Relaxed structures from a DFT study of these cases:
- tetrakis(dimethylamido)molybdenum adsorbed on a full inhibitor layer of aniline (bound by aniline + OH* → C6H6N* + H2O; 4.5 per nm²) on amorphous Al2O3 with 7.2 OH per nm²
- the reaction [C6H5N]H* + Mo(NMe2)4 → [C6H5N]Mo(NMe2)3* + HNMe2 (Mo(NMe2)4 = tetrakis(dimethylamido)molybdenum) at a full inhibitor layer of aniline (bound by aniline + OH* → C6H6N* + H2O; 4.5 per nm²) on amorphous Al2O3 with 7.2 OH per nm²
- the reaction O-H* + Mo(NMe2)4 → O-Mo(NMe2)3* + HNMe2 (Mo(NMe2)4 = tetrakis(dimethylamido)molybdenum) at a full inhibitor layer of aniline (bound by aniline + OH* → C6H6N* + H2O; 4.5 per nm²) on amorphous Al2O3 with 7.2 OH per nm²
- tetrakis(dimethylamido)molybdenum adsorbed on a full inhibitor layer of aniline (bound by aniline + OH* → C6H6N* + H2O; 4.5 per nm²), less one molecule per cell, on amorphous Al2O3 with 7.2 OH per nm²
- the reaction [C6H5N]H* + Mo(NMe2)4 → [C6H5N]Mo(NMe2)3* + HNMe2 (Mo(NMe2)4 = tetrakis(dimethylamido)molybdenum) at a full inhibitor layer of aniline (bound by aniline + OH* → C6H6N* + H2O; 4.5 per nm²), less one molecule per cell, on amorphous Al2O3 with 7.2 OH per nm²
- the reaction O-H* + Mo(NMe2)4 → O-Mo(NMe2)3* + HNMe2 (Mo(NMe2)4 = tetrakis(dimethylamido)molybdenum) at a full inhibitor layer of aniline (bound by aniline + OH* → C6H6N* + H2O; 4.5 per nm²), less one molecule per cell, on amorphous Al2O3 with 7.2 OH per nm²

They can include metastable forms and reference structures, such as a clean host or a free molecule. Learned potentials proposed many of the starting structures, and made any amorphous part.

A slab (Al36C38H63MoN9O56), relaxed in r2SCAN+rVV10 with the first 52 atoms held:
203
Lattice="10.3634 0 0 -0.0736 10.699 0 0 0 35" pbc="T T F"
H 0.559 4.656 6
H 9.607 0.713 6.199
H 5.632 10.403 6.731
O 0.467 5.129 6.829
O 9.748 10.666 6.761
H 9.216 6.821 7.071
O 5.081 10.394 7.52
H 5.85 3.325 7.611
H 1.074 0.032 7.696
O 8.667 6.339 7.703
O 9.895 2.857 7.856
O 7.309 9.059 7.923
O 7.394 1.112 8.008
O 5.21 2.731 8.013
O 2.407 3.369 8.13
Al 9.449 4.684 8.081
Al 1.776 5.05 8.104
O 2.843 6.349 8.106
Al 8.641 10.293 8.097
O 1.708 0.529 8.281
Al 1.059 2.227 8.485
Al 5.694 1.061 8.626
O 7.882 4.029 8.639
O 9.609 8.793 8.656
Al 8.473 2.212 8.85
Al 5.698 9.097 8.78
Al 8.071 7.672 8.858
O 3.776 9.044 9.201
Al 3.864 3.176 9.336
O 0.419 4.942 9.326
O 9.387 0.712 9.424
Al 3.141 7.388 9.432
O 4.031 1.361 9.509
O 6.329 7.542 9.528
Al 2.936 10.63 9.5
O 5.972 10.427 9.972
Al 6.879 4.149 10.114
O 0.801 2.328 10.245
O 5.134 4.168 10.174
Al 10.305 8.272 10.16
O 1.593 7.613 10.329
O 9.011 7.104 10.36
O 7.605 2.534 10.503
O 2.728 4.054 10.619
Al 0.226 0.58 10.739
O 4.096 6.629 10.674
Al 0.954 4.024 10.781
O 1.936 10.629 10.955
O 7.274 5.504 11.122
Al 5.875 6.843 11.183
O 9.971 9.604 11.252
Al 4.009 4.947 11.604
Al 5.867 10.111 11.64
Al 8.894 5.933 11.711
O 10.07 4.554 11.954
Al 7.997 1.805 12.09
Al 1.994 7.286 12.083
O 9.72 1.312 12.205
O 6.368 8.459 12.216
O 4.38 10.558 12.508
O 6.872 0.53 12.593
O 2.491 5.663 12.564
O 5.244 5.956 12.612
O 0.287 7.431 12.667
Al 2.542 10.398 12.683
O 4.47 3.585 12.787
Al 10.096 9.127 12.904
O 7.571 3.112 13.148
O 2.744 8.547 13.069
O 2.314 1.421 13.327
O 8.635 5.928 13.516
O 0.873 10.241 13.531
Al 0.36 1.224 13.724
Al 3.512 2.54 13.813
Al 5.989 3.376 13.753
Al 9.736 4.351 13.823
Al 7.094 8.555 13.904
Al 5.406 0.237 14.03
O 8.841 8.58 13.978
Al 2.282 5.41 14.296
Al 5.161 6.178 14.31
O 0.261 2.892 14.352
O 5.089 1.919 14.495
O 0.582 5.52 14.539
Al 9.969 7.039 14.475
O 2.612 3.736 14.797
O 6.509 7.171 14.791
H 1.653 3.364 14.85
O 6.029 4.729 14.911
O 3.518 6.582 14.863
O 3.999 9.907 14.92
O 6.676 10.04 14.852
O 9.396 0.887 14.968
Al 2.88 8.339 14.952
Al 7.652 5.603 15.094
O 1.028 8.046 15.171
O 8.659 4.129 15.304
Al 8.104 0.056 15.827
Al 9.319 2.549 15.806
H 4.102 9.909 15.892
H 2.025 1.479 16.055
H 6.78 2.144 16.08
N 8.87 6.723 16.085
H 0.954 8.093 16.135
H 8.471 7.639 16.319
N 7.558 1.735 16.594
N 2.975 8.581 16.858
H 1.043 6.217 17.027
H 4.707 6.53 16.984
N 8.731 9.6 17.046
C 2.075 1.468 17.14
H 9.744 9.644 17.094
H 4.049 0.629 17.167
H 2.475 9.411 17.174
N 10.323 2.677 17.321
C 9.277 6.152 17.351
H 5.426 2.996 17.602
H 6.146 9.357 17.611
C 0.243 5.979 17.716
C 3.206 0.958 17.768
C 1.032 2.045 17.894
C 4.203 6.75 17.915
C 7.266 1.946 17.981
H 9.815 3.185 18.039
H 7.233 5.944 17.981
C 3.289 7.815 17.971
C 8.275 5.782 18.249
C 8.194 9.215 18.274
C 6.115 2.633 18.362
C 6.807 9.149 18.451
H 9.025 0.941 18.698
C 8.129 1.476 18.974
H 5.251 5.22 18.963
C 0.566 5.468 18.97
C 4.52 6.014 19.045
C 3.315 0.908 19.151
H 1.607 5.331 19.232
C 2.72 8.101 19.228
H 10.099 8.939 19.238
C 1.159 1.985 19.299
H 2.026 8.933 19.31
C 9.02 8.907 19.363
C 8.592 5.275 19.499
H 4.202 0.503 19.622
C 5.822 2.825 19.708
C 6.267 8.82 19.685
H 5.19 8.782 19.799
C 2.265 1.421 19.906
H 0.363 2.404 19.904
C 9.926 5.125 19.866
H 4.901 3.325 19.982
H 7.798 5.001 20.183
C 7.836 1.679 20.312
C 3.942 6.301 20.277
C 3.041 7.358 20.353
C 8.472 8.557 20.586
C 6.682 2.354 20.691
H 10.182 4.73 20.843
C 7.093 8.517 20.76
H 2.309 1.392 20.988
H 8.514 1.286 21.063
H 4.201 5.726 21.158
H 2.573 7.604 21.3
H 9.13 8.306 21.41
H 0.438 10.399 21.475
H 6.452 2.503 21.738
H 6.669 8.24 21.718
H 2.109 9.886 21.788
H 2.939 3.566 21.86
H 4.154 2.295 22.104
C 1.102 9.917 22.208
H 0.751 8.88 22.329
C 3.621 3.11 22.595
H 4.563 8.72 22.584
H 6.142 0.083 22.785
H 4.356 3.881 22.875
H 9.542 0.595 23.325
N 1.109 10.6 23.488
C 4.205 9.005 23.584
H 1.394 4.091 23.689
H 3.189 8.622 23.698
N 4.214 10.452 23.746
C 5.649 0.27 23.751
N 2.924 2.618 23.768
H 5.639 1.347 23.928
C 10.197 0.041 24.014
H 9.658 9.756 24.177
Mo 2.729 0.755 24.299
H 4.85 8.506 24.322
C 2.137 3.673 24.385
H 6.19 10.494 24.531
H 2.781 4.505 24.708
H 10.218 0.568 24.97
H 1.612 3.292 25.263
N 2.575 0.689 26.234
H 1.422 9.591 26.256
H 3.759 2.39 26.555
C 1.977 10.234 26.942
C 3.341 1.552 27.117
H 2.775 9.636 27.409
H 4.167 1.014 27.604
H 1.293 10.546 27.745
H 2.704 1.961 27.914

A slab (Al36C38H63MoN9O56), relaxed in r2SCAN+rVV10 with the first 52 atoms held:
203
Lattice="10.3634 0 0 -0.0736 10.699 0 0 0 35" pbc="T T F"
H 0.559 4.656 6
H 9.607 0.713 6.199
H 5.632 10.403 6.731
O 0.467 5.129 6.829
O 9.748 10.666 6.761
H 9.216 6.821 7.071
O 5.081 10.394 7.52
H 5.85 3.325 7.611
H 1.074 0.032 7.696
O 8.667 6.339 7.703
O 9.895 2.857 7.856
O 7.309 9.059 7.923
O 7.394 1.112 8.008
O 5.21 2.731 8.013
O 2.407 3.369 8.13
Al 9.449 4.684 8.081
Al 1.776 5.05 8.104
O 2.843 6.349 8.106
Al 8.641 10.293 8.097
O 1.708 0.529 8.281
Al 1.059 2.227 8.485
Al 5.694 1.061 8.626
O 7.882 4.029 8.639
O 9.609 8.793 8.656
Al 8.473 2.212 8.85
Al 5.698 9.097 8.78
Al 8.071 7.672 8.858
O 3.776 9.044 9.201
Al 3.864 3.176 9.336
O 0.419 4.942 9.326
O 9.387 0.712 9.424
Al 3.141 7.388 9.432
O 4.031 1.361 9.509
O 6.329 7.542 9.528
Al 2.936 10.63 9.5
O 5.972 10.427 9.972
Al 6.879 4.149 10.114
O 0.801 2.328 10.245
O 5.134 4.168 10.174
Al 10.305 8.272 10.16
O 1.593 7.613 10.329
O 9.011 7.104 10.36
O 7.605 2.534 10.503
O 2.728 4.054 10.619
Al 0.226 0.58 10.739
O 4.096 6.629 10.674
Al 0.954 4.024 10.781
O 1.936 10.629 10.955
O 7.274 5.504 11.122
Al 5.875 6.843 11.183
O 9.971 9.604 11.252
Al 4.009 4.947 11.604
Al 5.867 10.111 11.64
Al 8.893 5.933 11.711
O 10.071 4.554 11.954
Al 7.997 1.805 12.09
Al 1.994 7.286 12.083
O 9.72 1.312 12.205
O 6.368 8.459 12.216
O 4.381 10.558 12.509
O 6.872 0.529 12.593
O 2.491 5.663 12.565
O 5.244 5.956 12.613
O 0.287 7.431 12.667
Al 2.542 10.398 12.683
O 4.47 3.585 12.787
Al 10.096 9.127 12.904
O 7.57 3.112 13.148
O 2.745 8.548 13.069
O 2.314 1.421 13.327
O 8.635 5.929 13.516
O 0.874 10.242 13.531
Al 0.36 1.224 13.723
Al 3.512 2.541 13.813
Al 5.989 3.376 13.753
Al 9.737 4.351 13.823
Al 7.094 8.555 13.904
Al 5.406 0.237 14.03
O 8.841 8.581 13.978
Al 2.282 5.41 14.296
Al 5.161 6.179 14.31
O 0.261 2.892 14.352
O 5.089 1.92 14.495
O 0.583 5.521 14.539
Al 9.969 7.039 14.475
O 2.613 3.736 14.798
O 6.51 7.171 14.791
H 1.654 3.364 14.851
O 6.028 4.73 14.911
O 3.518 6.582 14.864
O 3.998 9.908 14.921
O 6.676 10.04 14.852
O 9.397 0.887 14.969
Al 2.88 8.34 14.953
Al 7.652 5.604 15.094
O 1.028 8.047 15.17
O 8.659 4.13 15.304
Al 8.104 0.056 15.827
Al 9.32 2.549 15.806
H 4.101 9.912 15.893
H 2.027 1.476 16.06
H 6.78 2.145 16.08
N 8.87 6.723 16.085
H 0.954 8.095 16.135
H 8.471 7.639 16.32
N 7.559 1.736 16.593
N 2.972 8.581 16.859
H 1.044 6.224 17.027
H 4.704 6.529 16.983
N 8.73 9.601 17.047
C 2.076 1.468 17.145
H 9.743 9.643 17.095
H 4.049 0.627 17.178
H 2.473 9.411 17.176
N 10.324 2.678 17.321
C 9.279 6.153 17.351
H 5.43 3.001 17.603
H 6.144 9.363 17.611
C 0.245 5.984 17.716
C 3.206 0.96 17.776
C 1.033 2.049 17.896
C 4.203 6.751 17.915
C 7.267 1.947 17.98
H 9.816 3.188 18.038
H 7.235 5.942 17.983
C 3.289 7.816 17.972
C 8.278 5.783 18.25
C 8.192 9.216 18.275
C 6.118 2.637 18.362
C 6.804 9.154 18.451
H 9.026 0.941 18.696
C 8.131 1.477 18.972
H 5.255 5.222 18.961
C 0.569 5.473 18.969
C 4.523 6.016 19.045
C 3.313 0.914 19.16
H 1.611 5.338 19.231
C 2.724 8.104 19.232
H 10.095 8.932 19.238
C 1.158 1.992 19.301
H 2.03 8.935 19.316
C 9.016 8.906 19.364
C 8.596 5.276 19.5
H 4.199 0.51 19.633
C 5.825 2.826 19.709
C 6.263 8.827 19.685
H 5.187 8.793 19.799
C 2.263 1.43 19.912
H 0.361 2.413 19.905
C 9.931 5.129 19.866
H 4.905 3.328 19.984
H 7.803 4.999 20.184
C 7.838 1.677 20.311
C 3.951 6.305 20.278
C 3.05 7.362 20.357
C 8.468 8.559 20.587
C 6.685 2.354 20.69
H 10.188 4.735 20.843
C 7.088 8.526 20.762
H 2.305 1.404 20.994
H 8.515 1.282 21.061
H 4.213 5.731 21.159
H 2.587 7.609 21.305
H 9.124 8.307 21.411
H 0.452 10.375 21.427
H 6.456 2.502 21.738
H 6.663 8.251 21.719
H 2.961 3.594 21.834
H 2.117 9.879 21.79
H 4.167 2.323 22.113
C 1.101 9.913 22.186
H 0.752 8.878 22.323
C 3.621 3.138 22.588
H 4.563 8.727 22.645
H 6.113 0.096 22.841
H 4.349 3.908 22.89
H 9.515 0.627 23.216
N 1.075 10.629 23.447
H 1.349 4.109 23.601
C 4.171 9.024 23.628
N 2.888 2.648 23.739
H 3.157 8.631 23.718
C 5.599 0.298 23.793
N 4.167 10.473 23.769
C 10.151 0.088 23.935
H 5.578 1.378 23.947
H 9.604 9.807 24.107
Mo 2.676 0.79 24.283
C 2.071 3.7 24.324
H 4.798 8.542 24.393
H 6.128 10.543 24.594
H 2.694 4.538 24.668
H 10.149 0.636 24.879
H 1.518 3.316 25.184
N 2.47 0.732 26.213
H 1.312 9.637 26.215
H 3.652 2.429 26.554
C 1.84 10.287 26.915
C 3.205 1.605 27.112
H 2.62 9.694 27.417
H 4.005 1.071 27.644
H 1.127 10.607 27.686
H 2.536 2.031 27.875

A slab (Al36C38H63MoN9O56), relaxed in r2SCAN+rVV10 with the first 52 atoms held:
203
Lattice="10.3634 0 0 -0.0736 10.699 0 0 0 35" pbc="T T F"
H 0.559 4.656 6
H 9.607 0.713 6.199
H 5.632 10.403 6.731
O 0.467 5.129 6.829
O 9.748 10.666 6.761
H 9.216 6.821 7.071
O 5.081 10.394 7.52
H 5.85 3.325 7.611
H 1.074 0.032 7.696
O 8.667 6.339 7.703
O 9.895 2.857 7.856
O 7.309 9.059 7.923
O 7.394 1.112 8.008
O 5.21 2.731 8.013
O 2.407 3.369 8.13
Al 9.449 4.684 8.081
Al 1.776 5.05 8.104
O 2.843 6.349 8.106
Al 8.641 10.293 8.097
O 1.708 0.529 8.281
Al 1.059 2.227 8.485
Al 5.694 1.061 8.626
O 7.882 4.029 8.639
O 9.609 8.793 8.656
Al 8.473 2.212 8.85
Al 5.698 9.097 8.78
Al 8.071 7.672 8.858
O 3.776 9.044 9.201
Al 3.864 3.176 9.336
O 0.419 4.942 9.326
O 9.387 0.712 9.424
Al 3.141 7.388 9.432
O 4.031 1.361 9.509
O 6.329 7.542 9.528
Al 2.936 10.63 9.5
O 5.972 10.427 9.972
Al 6.879 4.149 10.114
O 0.801 2.328 10.245
O 5.134 4.168 10.174
Al 10.305 8.272 10.16
O 1.593 7.613 10.329
O 9.011 7.104 10.36
O 7.605 2.534 10.503
O 2.728 4.054 10.619
Al 0.226 0.58 10.739
O 4.096 6.629 10.674
Al 0.954 4.024 10.781
O 1.936 10.629 10.955
O 7.274 5.504 11.122
Al 5.875 6.843 11.183
O 9.971 9.604 11.252
Al 4.009 4.947 11.604
Al 5.866 10.11 11.639
Al 8.894 5.932 11.713
O 10.071 4.551 11.957
Al 7.997 1.804 12.09
Al 1.992 7.286 12.082
O 9.721 1.315 12.205
O 6.367 8.457 12.216
O 4.378 10.556 12.505
O 6.871 0.528 12.594
O 2.491 5.663 12.562
O 5.244 5.956 12.613
O 0.285 7.429 12.666
Al 2.539 10.398 12.684
O 4.472 3.584 12.782
Al 10.095 9.126 12.904
O 7.572 3.111 13.149
O 2.741 8.547 13.068
O 2.309 1.423 13.321
O 8.636 5.926 13.518
O 0.868 10.243 13.535
Al 0.352 1.224 13.727
Al 5.989 3.376 13.749
Al 3.51 2.54 13.803
Al 9.736 4.347 13.828
Al 7.094 8.55 13.903
Al 5.401 0.233 14.028
O 8.84 8.576 13.977
Al 2.282 5.409 14.293
Al 5.162 6.175 14.311
O 0.263 2.89 14.371
O 5.085 1.917 14.489
O 0.583 5.518 14.537
Al 9.97 7.037 14.475
H 1.645 3.363 14.832
O 2.61 3.734 14.786
O 6.513 7.166 14.794
O 6.029 4.726 14.911
O 3.519 6.579 14.861
O 3.992 9.907 14.915
O 6.668 10.03 14.851
O 9.371 0.894 14.954
Al 2.88 8.336 14.95
Al 7.653 5.604 15.098
O 1.03 8.045 15.171
O 8.656 4.129 15.307
Al 8.091 0.055 15.822
Al 9.293 2.543 15.814
H 4.088 9.915 15.888
H 1.97 1.583 16.016
H 6.757 2.124 16.014
N 8.883 6.715 16.092
H 0.952 8.091 16.135
H 8.49 7.63 16.337
N 7.516 1.732 16.568
N 2.984 8.567 16.855
H 4.028 0.722 17.042
H 1.071 6.208 17.018
H 4.802 6.587 16.954
N 8.765 9.62 17.031
C 2.02 1.46 17.092
H 9.777 9.706 17.052
H 2.473 9.385 17.184
C 9.305 6.128 17.348
N 10.247 2.593 17.366
H 5.353 3.036 17.429
C 3.17 0.943 17.67
C 0.273 5.95 17.703
H 6.208 9.276 17.668
C 0.96 1.932 17.893
C 7.145 1.958 17.935
C 4.29 6.776 17.889
H 7.268 5.912 17.987
C 3.337 7.804 17.958
H 9.723 3.041 18.111
C 5.978 2.66 18.235
C 8.31 5.743 18.248
C 8.278 9.214 18.271
C 6.901 9.094 18.488
H 8.837 0.935 18.774
H 5.405 5.284 18.924
C 0.603 5.411 18.944
C 3.281 0.765 19.042
C 7.932 1.484 18.987
C 4.644 6.048 19.012
H 1.648 5.275 19.2
C 2.766 8.058 19.222
H 10.218 9.024 19.177
C 1.082 1.731 19.286
H 2.04 8.859 19.314
C 9.147 8.944 19.336
H 4.19 0.366 19.469
C 8.634 5.208 19.484
C 5.587 2.846 19.556
C 6.412 8.755 19.74
C 2.209 1.148 19.843
H 4.649 3.348 19.76
C 9.971 5.046 19.838
H 0.272 2.068 19.926
H 5.342 8.679 19.886
H 7.843 4.918 20.166
C 4.068 6.305 20.25
C 7.545 1.689 20.303
C 3.124 7.323 20.341
C 6.366 2.367 20.6
C 8.653 8.584 20.579
H 10.233 4.629 20.804
C 7.28 8.495 20.794
H 2.264 1.023 20.921
H 8.162 1.286 21.099
H 2.118 3.51 21.147
H 4.37 5.745 21.125
H 2.66 7.552 21.294
H 3.709 9.962 21.318
H 9.347 8.369 21.384
H 6.042 2.499 21.627
H 6.892 8.215 21.766
H 3.695 3.689 21.933
H 5.096 0.218 22.04
C 2.618 3.765 22.091
C 4.252 10.173 22.248
H 2.377 4.816 22.314
H 0.252 2.541 22.467
H 4.749 9.235 22.54
H 1.671 9.568 22.58
N 2.22 2.904 23.191
N 3.366 10.626 23.305
C 0.776 2.903 23.366
H 6.099 4.275 23.499
C 2.268 9.692 23.498
H 7.187 2.007 23.637
H 0.405 3.918 23.572
H 2.645 8.697 23.779
Mo 3.404 1.684 24.13
N 5.18 2.472 24.116
H 6.21 0.65 24.231
H 0.498 2.263 24.205
H 4.471 4.448 24.18
C 5.411 3.902 24.273
H 1.605 10.039 24.294
C 6.4 1.718 24.351
H 5.859 4.142 25.248
H 6.801 1.893 25.36
N 2.82 1.473 25.968
H 2.127 3.443 26.132
H 3.462 10.21 26.167
C 3.155 0.322 26.79
C 2.342 2.584 26.771
H 1.419 2.315 27.303
H 2.195 10.653 27.327
H 3.915 0.564 27.547
H 3.077 2.892 27.53

A slab (Al36C30H39N5O56), relaxed in r2SCAN+rVV10 with the first 52 atoms held:
166
Lattice="10.3634 0 0 -0.0736 10.699 0 0 0 30" pbc="T T F"
H 0.559 4.656 6
H 9.607 0.713 6.199
H 5.632 10.403 6.731
O 0.467 5.129 6.829
O 9.748 10.666 6.761
H 9.216 6.821 7.071
O 5.081 10.394 7.52
H 5.85 3.325 7.611
H 1.074 0.032 7.696
O 8.667 6.339 7.703
O 9.895 2.857 7.856
O 7.309 9.059 7.923
O 7.394 1.112 8.008
O 5.21 2.731 8.013
O 2.407 3.369 8.13
Al 9.449 4.684 8.081
Al 1.776 5.05 8.104
O 2.843 6.349 8.106
Al 8.641 10.293 8.097
O 1.708 0.529 8.281
Al 1.059 2.227 8.485
Al 5.694 1.061 8.626
O 7.882 4.029 8.639
O 9.609 8.793 8.656
Al 8.473 2.212 8.85
Al 5.698 9.097 8.78
Al 8.071 7.672 8.858
O 3.776 9.044 9.201
Al 3.864 3.176 9.336
O 0.419 4.942 9.326
O 9.387 0.712 9.424
Al 3.141 7.388 9.432
O 4.031 1.361 9.509
O 6.329 7.542 9.528
Al 2.936 10.63 9.5
O 5.972 10.427 9.972
Al 6.879 4.149 10.114
O 0.801 2.328 10.245
O 5.134 4.168 10.174
Al 10.305 8.272 10.16
O 1.593 7.613 10.329
O 9.011 7.104 10.36
O 7.605 2.534 10.503
O 2.728 4.054 10.619
Al 0.226 0.58 10.739
O 4.096 6.629 10.674
Al 0.954 4.024 10.781
O 1.936 10.629 10.955
O 7.274 5.504 11.122
Al 5.875 6.843 11.183
O 9.971 9.604 11.252
Al 4.009 4.947 11.604
Al 5.867 10.111 11.639
Al 8.894 5.932 11.711
O 10.071 4.553 11.956
Al 7.998 1.806 12.09
Al 1.994 7.285 12.083
O 9.722 1.314 12.207
O 6.368 8.458 12.214
O 4.38 10.555 12.509
O 6.872 0.53 12.593
O 2.49 5.661 12.564
O 5.244 5.955 12.612
O 0.287 7.429 12.667
Al 2.541 10.397 12.684
O 4.47 3.585 12.786
Al 10.096 9.126 12.903
O 7.572 3.112 13.149
O 2.744 8.546 13.071
O 2.314 1.42 13.329
O 8.635 5.927 13.516
O 0.872 10.241 13.531
Al 0.36 1.225 13.726
Al 3.512 2.54 13.81
Al 5.99 3.376 13.751
Al 9.736 4.35 13.826
Al 7.093 8.551 13.901
Al 5.404 0.235 14.03
O 8.84 8.578 13.975
Al 2.282 5.406 14.295
Al 5.16 6.175 14.309
O 0.265 2.892 14.362
O 5.088 1.919 14.492
O 0.583 5.519 14.542
Al 9.968 7.037 14.476
H 1.647 3.359 14.842
O 2.611 3.731 14.796
O 6.507 7.169 14.79
O 6.673 10.035 14.848
O 6.027 4.727 14.911
O 3.518 6.577 14.862
O 3.995 9.909 14.924
O 9.395 0.892 14.968
Al 2.879 8.335 14.952
Al 7.65 5.604 15.094
O 1.027 8.045 15.17
O 8.658 4.13 15.306
Al 8.102 0.055 15.819
Al 9.312 2.549 15.814
H 4.107 9.908 15.894
H 6.77 2.134 16.044
H 2.012 1.484 16.119
N 8.866 6.725 16.084
H 0.951 8.095 16.134
H 8.472 7.644 16.314
N 7.54 1.733 16.576
N 2.977 8.568 16.855
H 4.659 6.467 17.004
N 8.747 9.607 17.034
H 1.025 6.228 17.059
H 9.758 9.679 17.09
C 2.032 1.443 17.204
H 2.483 9.401 17.17
H 3.993 0.573 17.269
N 10.291 2.67 17.348
C 9.257 6.154 17.355
H 5.361 2.959 17.533
H 6.168 9.278 17.568
C 0.217 5.987 17.738
C 3.14 0.908 17.852
C 0.979 2.022 17.942
C 4.163 6.716 17.933
C 7.206 1.935 17.955
H 7.203 5.937 17.958
C 3.273 7.801 17.974
H 9.773 3.183 18.056
C 8.243 5.778 18.238
C 6.031 2.596 18.309
C 8.21 9.215 18.26
C 6.824 9.106 18.42
H 8.961 0.957 18.713
C 8.049 1.473 18.968
H 5.18 5.181 19.004
C 0.525 5.475 18.994
C 4.465 5.991 19.075
C 3.215 0.836 19.237
C 2.71 8.116 19.227
H 10.11 9.016 19.247
C 1.072 1.94 19.35
H 1.563 5.344 19.272
H 2.036 8.964 19.295
C 9.032 8.95 19.362
C 8.544 5.27 19.491
C 5.691 2.759 19.648
H 4.086 0.412 19.719
C 6.28 8.785 19.654
H 5.205 8.717 19.757
H 0.269 2.366 19.941
H 4.751 3.234 19.901
C 9.875 5.125 19.876
C 2.156 1.351 19.977
H 7.741 4.99 20.163
C 7.709 1.647 20.3
C 3.897 6.311 20.303
C 3.02 7.389 20.365
C 8.482 8.613 20.588
C 6.527 2.288 20.651
C 7.101 8.535 20.747
H 10.119 4.732 20.856
H 2.179 1.309 21.061
H 8.369 1.253 21.065
H 4.149 5.745 21.191
H 2.566 7.669 21.309
H 9.141 8.411 21.425
H 6.25 2.402 21.692
H 6.67 8.273 21.705
